Relaxed structures from a DFT study of Ru(Me-amd)2(CO)2 adsorbed on Ru(0001) precovered with 5.0 O per nm²

They can include metastable forms and reference structures, such as a clean host or a free molecule. Learned potentials proposed many of the starting structures, and made any amorphous part.

A slab (C10H18N4O10Ru101), relaxed in rev-vdW-DF2 with the first 50 atoms held:
143
Lattice="13.5531 0 0 -6.7765 11.7373 0 0 0 27.5" pbc="T T F"
Ru 0 1.565 6
Ru 2.711 1.565 6
Ru 5.421 1.565 6
Ru 8.132 1.565 6
Ru 10.842 1.565 6
Ru -1.355 3.912 6
Ru 1.355 3.912 6
Ru 4.066 3.912 6
Ru 6.777 3.912 6
Ru 9.487 3.912 6
Ru -2.711 6.26 6
Ru 0 6.26 6
Ru 2.711 6.26 6
Ru 5.421 6.26 6
Ru 8.132 6.26 6
Ru -4.066 8.607 6
Ru -1.355 8.607 6
Ru 1.355 8.607 6
Ru 4.066 8.607 6
Ru 6.776 8.607 6
Ru -5.421 10.955 6
Ru -2.711 10.955 6
Ru 0 10.955 6
Ru 2.711 10.955 6
Ru 5.421 10.955 6
Ru 1.355 0.782 8.138
Ru 4.066 0.782 8.138
Ru 6.777 0.782 8.138
Ru 9.487 0.782 8.138
Ru 12.198 0.782 8.138
Ru 0 3.13 8.138
Ru 2.711 3.13 8.138
Ru 5.421 3.13 8.138
Ru 8.132 3.13 8.138
Ru 10.843 3.13 8.138
Ru -1.355 5.477 8.138
Ru 1.355 5.477 8.138
Ru 4.066 5.477 8.138
Ru 6.777 5.477 8.138
Ru 9.487 5.477 8.138
Ru -2.711 7.825 8.138
Ru 0 7.825 8.138
Ru 2.711 7.825 8.138
Ru 5.421 7.825 8.138
Ru 8.132 7.825 8.138
Ru -4.066 10.172 8.138
Ru -1.355 10.172 8.138
Ru 1.355 10.172 8.138
Ru 4.066 10.172 8.138
Ru 6.777 10.172 8.138
Ru 8.12 6.254 10.249
Ru 0.001 1.591 10.313
Ru 2.723 1.573 10.26
Ru 5.41 1.552 10.284
Ru 8.151 1.553 10.289
Ru 10.833 1.569 10.254
Ru -1.369 3.907 10.253
Ru 1.366 3.905 10.252
Ru 4.062 3.9 10.279
Ru 6.777 3.901 10.251
Ru 9.489 3.922 10.289
Ru -2.73 6.265 10.27
Ru -0.002 6.274 10.299
Ru 2.71 6.264 10.264
Ru 5.451 6.274 10.265
Ru -4.049 8.603 10.266
Ru -1.347 8.605 10.259
Ru 1.362 8.604 10.26
Ru 4.095 8.586 10.323
Ru 6.776 8.596 10.264
Ru 0.002 10.944 10.32
Ru -5.426 10.963 10.28
Ru -2.701 10.963 10.27
Ru 2.71 10.958 10.27
Ru 5.414 10.961 10.289
Ru 6.778 0.814 12.343
Ru 5.459 3.097 12.32
Ru 8.095 3.117 12.32
Ru -1.391 5.506 12.347
Ru 4.033 5.472 12.327
Ru 1.278 0.774 12.39
Ru 12.278 0.772 12.396
Ru 2.748 3.143 12.425
Ru -0.008 3.164 12.44
Ru 10.815 3.157 12.409
Ru 6.761 5.416 12.384
Ru 1.364 5.514 12.36
Ru 9.428 5.519 12.423
Ru -2.739 7.78 12.372
Ru 0.009 7.766 12.433
Ru 2.714 7.778 12.374
Ru 8.189 7.852 12.374
Ru 4.117 10.139 12.397
Ru -4.09 10.155 12.355
Ru 1.349 10.186 12.45
Ru 6.771 10.244 12.351
Ru 4.104 0.803 12.46
Ru 9.453 0.793 12.455
Ru 5.412 7.838 12.521
Ru -1.338 10.189 12.45
O 2.645 1.538 13.624
O 10.894 1.554 13.615
O 1.404 4.022 13.639
O -1.412 8.536 13.643
O -2.771 10.921 13.645
O 2.782 10.918 13.647
O -1.405 4.023 13.656
O 1.407 8.543 13.66
C 5.365 6.106 13.891
C 7.086 8.658 13.902
O 4.346 5.62 14.452
N 9.011 5.596 14.547
O 7.059 9.775 14.474
H 8.383 3.573 14.702
Ru 7.101 6.796 14.711
H 10.09 3.854 15.146
C 9.074 4.273 15.208
H 6.215 3.651 15.313
H -1.967 5.565 15.343
C 9.676 6.549 15.372
H 4.098 8.546 15.519
H -1.897 7.33 15.582
N 8.835 7.455 15.735
C -2.461 6.417 15.826
H -4.011 9.425 15.838
H 5.44 9.615 16
N 5.855 7.568 16.182
C 4.926 8.678 16.241
C 6.146 4.066 16.335
H 8.772 4.359 16.264
N 6.483 5.482 16.305
C -4.389 8.634 16.508
H 5.117 3.887 16.679
C 5.636 6.395 16.781
H -2.43 6.277 16.92
H 6.842 3.495 16.969
H 8.255 9.003 16.996
H 3.594 5.981 17.254
H -3.622 8.414 17.266
H 4.496 8.762 17.251
C 4.551 6.142 17.779
H 4.771 5.255 18.384
H 4.427 7.002 18.449

A slab (C10H18N4O10Ru101), relaxed in rev-vdW-DF2 with the first 50 atoms held:
143
Lattice="13.5531 0 0 -6.7765 11.7373 0 0 0 27.5" pbc="T T F"
Ru 0 1.565 6
Ru 2.711 1.565 6
Ru 5.421 1.565 6
Ru 8.132 1.565 6
Ru 10.842 1.565 6
Ru -1.355 3.912 6
Ru 1.355 3.912 6
Ru 4.066 3.912 6
Ru 6.777 3.912 6
Ru 9.487 3.912 6
Ru -2.711 6.26 6
Ru 0 6.26 6
Ru 2.711 6.26 6
Ru 5.421 6.26 6
Ru 8.132 6.26 6
Ru -4.066 8.607 6
Ru -1.355 8.607 6
Ru 1.355 8.607 6
Ru 4.066 8.607 6
Ru 6.776 8.607 6
Ru -5.421 10.955 6
Ru -2.711 10.955 6
Ru 0 10.955 6
Ru 2.711 10.955 6
Ru 5.421 10.955 6
Ru 1.355 0.782 8.138
Ru 4.066 0.782 8.138
Ru 6.777 0.782 8.138
Ru 9.487 0.782 8.138
Ru 12.198 0.782 8.138
Ru 0 3.13 8.138
Ru 2.711 3.13 8.138
Ru 5.421 3.13 8.138
Ru 8.132 3.13 8.138
Ru 10.843 3.13 8.138
Ru -1.355 5.477 8.138
Ru 1.355 5.477 8.138
Ru 4.066 5.477 8.138
Ru 6.777 5.477 8.138
Ru 9.487 5.477 8.138
Ru -2.711 7.825 8.138
Ru 0 7.825 8.138
Ru 2.711 7.825 8.138
Ru 5.421 7.825 8.138
Ru 8.132 7.825 8.138
Ru -4.066 10.172 8.138
Ru -1.355 10.172 8.138
Ru 1.355 10.172 8.138
Ru 4.066 10.172 8.138
Ru 6.777 10.172 8.138
Ru -0.002 1.577 10.249
Ru -1.335 3.915 10.241
Ru 2.719 6.268 10.247
Ru 2.709 10.952 10.247
Ru 2.714 1.518 10.3
Ru 5.399 1.557 10.287
Ru 8.137 1.558 10.299
Ru 10.825 1.565 10.292
Ru 1.345 3.904 10.299
Ru 4.094 3.913 10.301
Ru 6.763 3.919 10.26
Ru 9.495 3.923 10.299
Ru -2.694 6.253 10.284
Ru 0.007 6.257 10.299
Ru 5.435 6.255 10.293
Ru 8.124 6.261 10.255
Ru -4.08 8.594 10.265
Ru -1.341 8.593 10.252
Ru 1.372 8.613 10.254
Ru 4.052 8.612 10.298
Ru 6.795 8.607 10.265
Ru 0.023 10.95 10.299
Ru 5.428 10.934 10.289
Ru -5.429 10.966 10.255
Ru -2.727 10.972 10.264
Ru 12.179 0.772 12.328
Ru 2.732 3.148 12.345
Ru -2.648 7.804 12.3
Ru 5.405 7.87 12.319
Ru -1.321 10.127 12.318
Ru 6.81 0.746 12.372
Ru 9.499 0.874 12.408
Ru 8.226 3.082 12.414
Ru 10.753 3.12 12.397
Ru 0.005 3.201 12.418
Ru 1.365 5.432 12.369
Ru 4.101 5.466 12.377
Ru 6.738 5.484 12.448
Ru 9.532 5.501 12.369
Ru -1.356 5.564 12.396
Ru -0.065 7.791 12.384
Ru 8.146 7.885 12.378
Ru -4.081 10.123 12.373
Ru 1.342 10.212 12.43
Ru 4.142 10.156 12.385
Ru 1.349 0.778 12.463
Ru 5.437 3.176 12.459
Ru 2.749 7.797 12.454
Ru 6.798 10.108 12.45
Ru 4.044 0.744 12.574
O -0.106 1.584 13.595
O -1.459 3.994 13.604
O 8.192 6.333 13.597
O 1.276 8.585 13.608
O 2.824 11.021 13.606
O 5.538 1.548 13.657
O 6.887 3.881 13.655
O 2.737 6.14 13.652
C -2.83 10.56 13.924
C 2.656 1.586 13.984
O -1.816 10.039 14.442
O 2.7 2.73 14.487
N 7.104 10.371 14.583
Ru -4.436 11.458 14.77
H 12.335 0.067 14.864
H 5.933 8.001 15.097
C 7.634 9.287 15.338
H 5.102 10.139 15.266
C 5.92 10.877 15.319
H 7.402 7.176 15.663
C 6.818 8.102 15.744
N -4.723 9.572 15.723
H -3.24 8.096 15.754
H -0.413 1.632 15.976
H -1.194 11.43 15.981
H 5.387 1.454 16.137
H 0.813 2.879 16.239
N 3.607 0.302 16.313
N 1.495 0.863 16.408
H 6.181 11.063 16.375
C 5.035 0.478 16.51
C -3.846 8.689 16.46
C 0.468 1.885 16.569
H 6.474 8.218 16.786
C 2.704 1.076 16.922
H -4.409 8.006 17.112
H -3.161 9.298 17.064
H 3.287 3.055 17.43
H 5.274 0.393 17.583
H 0.157 1.947 17.627
C 3.033 2.113 17.946
H 3.897 1.819 18.553
H 2.179 2.308 18.605

A slab (C10H18N4O10Ru101), relaxed in rev-vdW-DF2 with the first 50 atoms held:
143
Lattice="13.5531 0 0 -6.7765 11.7373 0 0 0 27.5" pbc="T T F"
Ru 0 1.565 6
Ru 2.711 1.565 6
Ru 5.421 1.565 6
Ru 8.132 1.565 6
Ru 10.842 1.565 6
Ru -1.355 3.912 6
Ru 1.355 3.912 6
Ru 4.066 3.912 6
Ru 6.777 3.912 6
Ru 9.487 3.912 6
Ru -2.711 6.26 6
Ru 0 6.26 6
Ru 2.711 6.26 6
Ru 5.421 6.26 6
Ru 8.132 6.26 6
Ru -4.066 8.607 6
Ru -1.355 8.607 6
Ru 1.355 8.607 6
Ru 4.066 8.607 6
Ru 6.776 8.607 6
Ru -5.421 10.955 6
Ru -2.711 10.955 6
Ru 0 10.955 6
Ru 2.711 10.955 6
Ru 5.421 10.955 6
Ru 1.355 0.782 8.138
Ru 4.066 0.782 8.138
Ru 6.777 0.782 8.138
Ru 9.487 0.782 8.138
Ru 12.198 0.782 8.138
Ru 0 3.13 8.138
Ru 2.711 3.13 8.138
Ru 5.421 3.13 8.138
Ru 8.132 3.13 8.138
Ru 10.843 3.13 8.138
Ru -1.355 5.477 8.138
Ru 1.355 5.477 8.138
Ru 4.066 5.477 8.138
Ru 6.777 5.477 8.138
Ru 9.487 5.477 8.138
Ru -2.711 7.825 8.138
Ru 0 7.825 8.138
Ru 2.711 7.825 8.138
Ru 5.421 7.825 8.138
Ru 8.132 7.825 8.138
Ru -4.066 10.172 8.138
Ru -1.355 10.172 8.138
Ru 1.355 10.172 8.138
Ru 4.066 10.172 8.138
Ru 6.777 10.172 8.138
Ru 1.361 3.906 10.248
Ru 8.122 6.253 10.243
Ru -1.353 8.593 10.242
Ru 8.143 1.545 10.304
Ru 0.002 1.584 10.315
Ru 2.722 1.564 10.257
Ru 5.42 1.556 10.25
Ru 10.837 1.571 10.256
Ru -1.367 3.908 10.252
Ru 4.061 3.889 10.297
Ru 6.773 3.907 10.262
Ru 9.501 3.927 10.287
Ru -2.73 6.276 10.274
Ru -0.001 6.28 10.303
Ru 2.709 6.263 10.266
Ru 5.454 6.272 10.262
Ru -4.047 8.605 10.259
Ru 1.358 8.605 10.266
Ru 4.088 8.586 10.321
Ru 6.773 8.597 10.269
Ru -5.436 10.963 10.268
Ru -2.704 10.978 10.299
Ru 0.011 10.951 10.308
Ru 2.711 10.957 10.265
Ru 5.416 10.96 10.291
Ru 8.153 3.147 12.314
Ru -1.388 5.508 12.348
Ru 4.04 5.461 12.327
Ru -4.067 10.188 12.296
Ru 4.109 0.734 12.448
Ru 1.303 0.751 12.382
Ru 6.81 0.759 12.394
Ru 12.282 0.775 12.395
Ru 0 3.168 12.446
Ru 2.7 3.153 12.419
Ru 5.453 3.162 12.373
Ru 10.821 3.163 12.407
Ru 6.757 5.416 12.392
Ru 1.364 5.508 12.363
Ru 9.429 5.522 12.417
Ru -2.74 7.824 12.376
Ru -0.014 7.776 12.444
Ru 2.706 7.779 12.373
Ru 8.185 7.854 12.374
Ru 4.123 10.133 12.402
Ru -1.375 10.197 12.378
Ru 6.754 10.237 12.36
Ru 9.455 0.784 12.46
Ru 5.407 7.848 12.499
Ru 1.363 10.218 12.457
O 2.655 1.489 13.611
O 5.522 1.622 13.646
O 10.898 1.557 13.611
O -1.446 8.648 13.646
O 1.397 8.558 13.642
O -1.408 4.017 13.658
O 1.388 4.026 13.671
O 2.806 10.916 13.669
C 5.362 6.179 13.884
C 7.244 8.686 13.946
O 4.344 5.689 14.445
N 8.992 5.578 14.537
O 7.195 9.802 14.5
H 8.293 3.573 14.64
Ru 7.115 6.819 14.726
H 10.007 3.787 15.112
C 9.005 4.24 15.168
H 6.144 3.69 15.374
H -1.991 5.458 15.351
C 9.678 6.491 15.39
H -1.874 7.226 15.538
H 4.138 8.646 15.477
C -2.455 6.333 15.82
N 8.851 7.394 15.792
H -4.024 9.367 15.973
H 5.501 9.693 15.951
H 8.686 4.307 16.22
N 5.868 7.64 16.168
C 4.965 8.771 16.203
N 6.443 5.54 16.322
C 6.082 4.131 16.382
C -4.362 8.534 16.613
H 5.049 3.979 16.725
C 5.617 6.48 16.781
H -2.402 6.226 16.917
H 6.765 3.565 17.036
H 3.567 6.111 17.247
H 4.529 8.884 17.207
H 8.294 8.862 17.153
H -3.563 8.291 17.33
C 4.521 6.267 17.776
H 4.722 5.391 18.402
H 4.406 7.144 18.426

A slab (C10H18N4O10Ru101), relaxed in rev-vdW-DF2 with the first 50 atoms held:
143
Lattice="13.5531 0 0 -6.7765 11.7373 0 0 0 27.5" pbc="T T F"
Ru 0 1.565 6
Ru 2.711 1.565 6
Ru 5.421 1.565 6
Ru 8.132 1.565 6
Ru 10.842 1.565 6
Ru -1.355 3.912 6
Ru 1.355 3.912 6
Ru 4.066 3.912 6
Ru 6.777 3.912 6
Ru 9.487 3.912 6
Ru -2.711 6.26 6
Ru 0 6.26 6
Ru 2.711 6.26 6
Ru 5.421 6.26 6
Ru 8.132 6.26 6
Ru -4.066 8.607 6
Ru -1.355 8.607 6
Ru 1.355 8.607 6
Ru 4.066 8.607 6
Ru 6.776 8.607 6
Ru -5.421 10.955 6
Ru -2.711 10.955 6
Ru 0 10.955 6
Ru 2.711 10.955 6
Ru 5.421 10.955 6
Ru 1.355 0.782 8.138
Ru 4.066 0.782 8.138
Ru 6.777 0.782 8.138
Ru 9.487 0.782 8.138
Ru 12.198 0.782 8.138
Ru 0 3.13 8.138
Ru 2.711 3.13 8.138
Ru 5.421 3.13 8.138
Ru 8.132 3.13 8.138
Ru 10.843 3.13 8.138
Ru -1.355 5.477 8.138
Ru 1.355 5.477 8.138
Ru 4.066 5.477 8.138
Ru 6.777 5.477 8.138
Ru 9.487 5.477 8.138
Ru -2.711 7.825 8.138
Ru 0 7.825 8.138
Ru 2.711 7.825 8.138
Ru 5.421 7.825 8.138
Ru 8.132 7.825 8.138
Ru -4.066 10.172 8.138
Ru -1.355 10.172 8.138
Ru 1.355 10.172 8.138
Ru 4.066 10.172 8.138
Ru 6.777 10.172 8.138
Ru 0 1.575 10.245
Ru 2.712 6.248 10.245
Ru 2.723 10.946 10.233
Ru 2.715 1.52 10.304
Ru 5.399 1.559 10.287
Ru 8.139 1.553 10.303
Ru 10.82 1.561 10.291
Ru -1.346 3.929 10.255
Ru 1.344 3.928 10.326
Ru 4.091 3.912 10.299
Ru 6.762 3.917 10.261
Ru 9.49 3.921 10.295
Ru 5.434 6.249 10.3
Ru -2.693 6.251 10.296
Ru 0.011 6.251 10.258
Ru 8.126 6.262 10.251
Ru -4.081 8.599 10.26
Ru -1.337 8.601 10.254
Ru 1.364 8.616 10.294
Ru 4.073 8.625 10.28
Ru 6.799 8.606 10.263
Ru 0.023 10.95 10.285
Ru 5.427 10.933 10.294
Ru -5.427 10.969 10.253
Ru -2.717 10.972 10.27
Ru 12.18 0.769 12.325
Ru -2.69 7.83 12.29
Ru 5.427 7.87 12.314
Ru -1.28 10.105 12.337
Ru 6.787 0.763 12.365
Ru 9.491 0.869 12.405
Ru 8.222 3.074 12.415
Ru 10.75 3.106 12.404
Ru -0.01 3.158 12.413
Ru 2.722 3.165 12.356
Ru -1.406 5.506 12.436
Ru 1.386 5.466 12.441
Ru 4.117 5.47 12.378
Ru 6.747 5.485 12.448
Ru 9.555 5.492 12.373
Ru 2.758 7.837 12.375
Ru 0.005 7.886 12.378
Ru 8.157 7.88 12.374
Ru -4.075 10.127 12.376
Ru 1.324 10.132 12.387
Ru 4.127 10.133 12.387
Ru 6.803 10.113 12.447
Ru 1.348 0.781 12.459
Ru 5.43 3.182 12.463
Ru 4.037 0.747 12.59
O -0.099 1.553 13.612
O -1.462 3.895 13.638
O 2.823 6.285 13.64
O 8.212 6.325 13.595
O -0.006 6.356 13.624
O 2.729 10.963 13.564
O 5.532 1.556 13.667
O 6.887 3.882 13.655
C -2.828 10.565 13.924
C 2.649 1.598 13.987
O 2.693 2.74 14.496
O -1.825 10.038 14.459
N 7.104 10.369 14.578
Ru -4.436 11.468 14.766
H 12.328 0.054 14.864
H 5.947 7.991 15.1
C 7.641 9.289 15.333
H 5.103 10.12 15.255
C 5.915 10.864 15.314
H 7.427 7.176 15.654
C 6.835 8.097 15.74
N -4.717 9.579 15.719
H -3.285 8.051 15.756
H -1.203 11.449 15.975
H -0.461 1.586 16.051
H 0.767 2.857 16.141
H 5.377 1.471 16.155
N 3.599 0.314 16.314
N 1.483 0.864 16.407
H 6.172 11.044 16.372
C 5.026 0.49 16.514
C -3.841 8.697 16.457
C 0.456 1.886 16.562
H 6.5 8.208 16.786
C 2.691 1.083 16.923
H -3.113 9.304 17.009
H -4.401 8.062 17.159
H 3.158 3.089 17.441
H 5.265 0.389 17.586
H 0.219 2.022 17.631
C 3.009 2.121 17.949
H 3.928 1.881 18.495
H 2.186 2.24 18.663

A slab (C10H18N4O10Ru101), relaxed in rev-vdW-DF2 with the first 50 atoms held:
143
Lattice="13.5531 0 0 -6.7765 11.7373 0 0 0 27.5" pbc="T T F"
Ru 0 1.565 6
Ru 2.711 1.565 6
Ru 5.421 1.565 6
Ru 8.132 1.565 6
Ru 10.842 1.565 6
Ru -1.355 3.912 6
Ru 1.355 3.912 6
Ru 4.066 3.912 6
Ru 6.777 3.912 6
Ru 9.487 3.912 6
Ru -2.711 6.26 6
Ru 0 6.26 6
Ru 2.711 6.26 6
Ru 5.421 6.26 6
Ru 8.132 6.26 6
Ru -4.066 8.607 6
Ru -1.355 8.607 6
Ru 1.355 8.607 6
Ru 4.066 8.607 6
Ru 6.776 8.607 6
Ru -5.421 10.955 6
Ru -2.711 10.955 6
Ru 0 10.955 6
Ru 2.711 10.955 6
Ru 5.421 10.955 6
Ru 1.355 0.782 8.138
Ru 4.066 0.782 8.138
Ru 6.777 0.782 8.138
Ru 9.487 0.782 8.138
Ru 12.198 0.782 8.138
Ru 0 3.13 8.138
Ru 2.711 3.13 8.138
Ru 5.421 3.13 8.138
Ru 8.132 3.13 8.138
Ru 10.843 3.13 8.138
Ru -1.355 5.477 8.138
Ru 1.355 5.477 8.138
Ru 4.066 5.477 8.138
Ru 6.777 5.477 8.138
Ru 9.487 5.477 8.138
Ru -2.711 7.825 8.138
Ru 0 7.825 8.138
Ru 2.711 7.825 8.138
Ru 5.421 7.825 8.138
Ru 8.132 7.825 8.138
Ru -4.066 10.172 8.138
Ru -1.355 10.172 8.138
Ru 1.355 10.172 8.138
Ru 4.066 10.172 8.138
Ru 6.777 10.172 8.138
Ru 0.006 1.562 10.239
Ru 8.132 1.556 10.249
Ru 8.146 6.246 10.246
Ru -2.709 10.959 10.236
Ru 2.721 1.541 10.309
Ru 10.849 1.541 10.295
Ru 5.419 1.551 10.267
Ru -1.331 3.92 10.293
Ru 1.343 3.922 10.294
Ru 4.077 3.923 10.283
Ru 6.774 3.919 10.301
Ru 9.485 3.938 10.306
Ru -2.717 6.248 10.257
Ru 0.003 6.246 10.294
Ru 2.712 6.276 10.256
Ru 5.427 6.254 10.307
Ru -4.066 8.609 10.31
Ru -1.36 8.618 10.279
Ru 1.377 8.594 10.284
Ru 4.055 8.603 10.253
Ru 6.782 8.592 10.282
Ru -5.405 10.96 10.287
Ru -0.015 10.974 10.305
Ru 2.727 10.961 10.286
Ru 5.412 10.962 10.295
Ru 2.725 3.109 12.315
Ru 10.843 3.142 12.33
Ru 0.013 7.885 12.319
Ru 6.842 10.138 12.326
Ru 1.31 10.155 12.346
Ru 9.574 0.745 12.396
Ru 12.133 0.732 12.397
Ru 1.389 0.767 12.38
Ru 4.022 0.795 12.448
Ru 6.793 0.785 12.425
Ru 0.016 3.216 12.395
Ru 5.401 3.22 12.408
Ru 8.168 3.158 12.37
Ru -1.267 5.434 12.407
Ru 1.294 5.433 12.408
Ru 4.136 5.412 12.407
Ru 6.708 5.442 12.406
Ru 9.471 5.431 12.443
Ru -2.679 7.841 12.378
Ru 2.676 7.842 12.437
Ru 5.448 7.842 12.376
Ru 8.097 7.908 12.405
Ru -4.128 10.121 12.408
Ru -1.299 10.094 12.398
Ru 4.077 10.254 12.407
O -0.018 1.578 13.555
O 8.254 1.588 13.614
O 5.408 1.657 13.629
O 2.712 6.154 13.592
O -2.627 6.268 13.594
O 8.038 6.311 13.604
O 4.123 8.677 13.615
O -2.704 10.835 13.6
H 1.473 10.328 14.317
H 10.298 3.027 14.539
H 11.94 2.645 15.187
H 0.265 9.442 15.325
C 0.897 10.346 15.347
H 0.272 11.246 15.288
C 10.906 2.872 15.465
H 12.758 0.846 15.693
H 1.594 7.785 15.779
H 3.358 7.855 15.773
H 5.368 10.918 15.796
H 10.884 3.834 15.998
H 8.502 3.717 16.068
H 7.229 2.478 16.161
C 12.187 0.15 16.325
C 10.297 1.779 16.289
C 2.47 7.98 16.413
N 1.794 10.416 16.419
N 10.859 0.616 16.613
C 8.115 2.887 16.68
N 9.104 1.864 16.884
C 2.43 9.363 16.976
H 2.501 7.222 17.205
H 5.976 11.727 17.26
H 7.779 3.293 17.648
Ru 9.27 0.055 17.901
N 3.018 9.778 18.086
H 3.958 7.962 18.628
C 0.88 11.656 18.847
C 3.889 9.015 18.939
H 4.906 9.442 18.928
C 10.096 0.84 19.378
O -0.131 11.624 19.41
H 3.529 9.053 19.98
O 10.623 1.272 20.315

A slab (C10H18N4O10Ru101), relaxed in rev-vdW-DF2 with the first 50 atoms held:
143
Lattice="13.5531 0 0 -6.7765 11.7373 0 0 0 27.5" pbc="T T F"
Ru 0 1.565 6
Ru 2.711 1.565 6
Ru 5.421 1.565 6
Ru 8.132 1.565 6
Ru 10.842 1.565 6
Ru -1.355 3.912 6
Ru 1.355 3.912 6
Ru 4.066 3.912 6
Ru 6.777 3.912 6
Ru 9.487 3.912 6
Ru -2.711 6.26 6
Ru 0 6.26 6
Ru 2.711 6.26 6
Ru 5.421 6.26 6
Ru 8.132 6.26 6
Ru -4.066 8.607 6
Ru -1.355 8.607 6
Ru 1.355 8.607 6
Ru 4.066 8.607 6
Ru 6.776 8.607 6
Ru -5.421 10.955 6
Ru -2.711 10.955 6
Ru 0 10.955 6
Ru 2.711 10.955 6
Ru 5.421 10.955 6
Ru 1.355 0.782 8.138
Ru 4.066 0.782 8.138
Ru 6.777 0.782 8.138
Ru 9.487 0.782 8.138
Ru 12.198 0.782 8.138
Ru 0 3.13 8.138
Ru 2.711 3.13 8.138
Ru 5.421 3.13 8.138
Ru 8.132 3.13 8.138
Ru 10.843 3.13 8.138
Ru -1.355 5.477 8.138
Ru 1.355 5.477 8.138
Ru 4.066 5.477 8.138
Ru 6.777 5.477 8.138
Ru 9.487 5.477 8.138
Ru -2.711 7.825 8.138
Ru 0 7.825 8.138
Ru 2.711 7.825 8.138
Ru 5.421 7.825 8.138
Ru 8.132 7.825 8.138
Ru -4.066 10.172 8.138
Ru -1.355 10.172 8.138
Ru 1.355 10.172 8.138
Ru 4.066 10.172 8.138
Ru 6.777 10.172 8.138
Ru 5.412 1.578 10.247
Ru 10.851 1.557 10.247
Ru 1.347 3.917 10.242
Ru 8.138 6.247 10.242
Ru 8.14 1.545 10.295
Ru -0.011 1.573 10.253
Ru 2.721 1.563 10.311
Ru -1.348 3.897 10.297
Ru 4.072 3.903 10.277
Ru 6.766 3.901 10.266
Ru 9.498 3.922 10.278
Ru -2.724 6.264 10.261
Ru 0.002 6.27 10.29
Ru 2.702 6.278 10.301
Ru 5.455 6.286 10.27
Ru -4.048 8.607 10.27
Ru -1.342 8.6 10.267
Ru 1.362 8.591 10.262
Ru 4.088 8.587 10.288
Ru 6.771 8.577 10.27
Ru -5.412 10.965 10.255
Ru -2.71 10.969 10.26
Ru -0.017 10.951 10.326
Ru 2.714 10.965 10.305
Ru 5.418 10.971 10.299
Ru 8.131 3.159 12.299
Ru -1.387 5.442 12.315
Ru 4.056 5.459 12.338
Ru -4.092 10.209 12.35
Ru 6.818 10.203 12.322
Ru 9.41 0.73 12.417
Ru 12.188 0.747 12.432
Ru 1.362 0.768 12.36
Ru 6.87 0.758 12.415
Ru 2.742 3.143 12.366
Ru 5.42 3.157 12.373
Ru 10.838 3.196 12.373
Ru 6.768 5.42 12.383
Ru 1.348 5.511 12.38
Ru 9.489 5.486 12.426
Ru -2.751 7.782 12.37
Ru 0.024 7.779 12.444
Ru 8.191 7.837 12.369
Ru -1.382 10.164 12.442
Ru 4.084 10.216 12.377
Ru 1.338 10.272 12.417
Ru 4.016 0.816 12.452
Ru 0.012 3.176 12.455
Ru 2.67 7.819 12.452
Ru 5.467 7.809 12.573
O 0.051 1.516 13.638
O 5.518 1.608 13.611
O 10.74 1.619 13.596
O -1.425 8.502 13.637
O 1.452 3.992 13.651
O 1.333 8.712 13.66
O 4.03 8.708 13.657
O -2.802 10.95 13.67
C 5.425 6.059 13.939
C 7.109 8.62 13.917
N 9.059 5.53 14.531
O 4.397 5.59 14.482
O 7.061 9.755 14.45
H 8.413 3.512 14.656
Ru 7.18 6.749 14.73
H 10.126 3.769 15.085
H -1.879 5.515 15.128
C 9.115 4.2 15.168
H 6.272 3.593 15.273
C 9.766 6.472 15.33
H -1.799 7.23 15.604
C -2.361 6.294 15.738
N 8.955 7.402 15.703
H -3.939 9.388 15.721
H 4.203 8.569 16.113
H 5.68 9.559 16.12
H 8.823 4.265 16.228
C 6.204 3.993 16.298
N 6.597 5.396 16.303
N 6.029 7.502 16.29
C -4.23 8.595 16.432
H 5.164 3.846 16.622
C 5.21 8.67 16.551
H -2.302 5.995 16.798
H 6.868 3.385 16.933
C 5.81 6.32 16.86
H -5.101 8.947 17
H -3.392 8.408 17.12
H 3.787 5.956 17.431
H 5.116 8.822 17.639
C 4.776 6.064 17.908
H 4.996 5.147 18.467
H 4.716 6.903 18.612
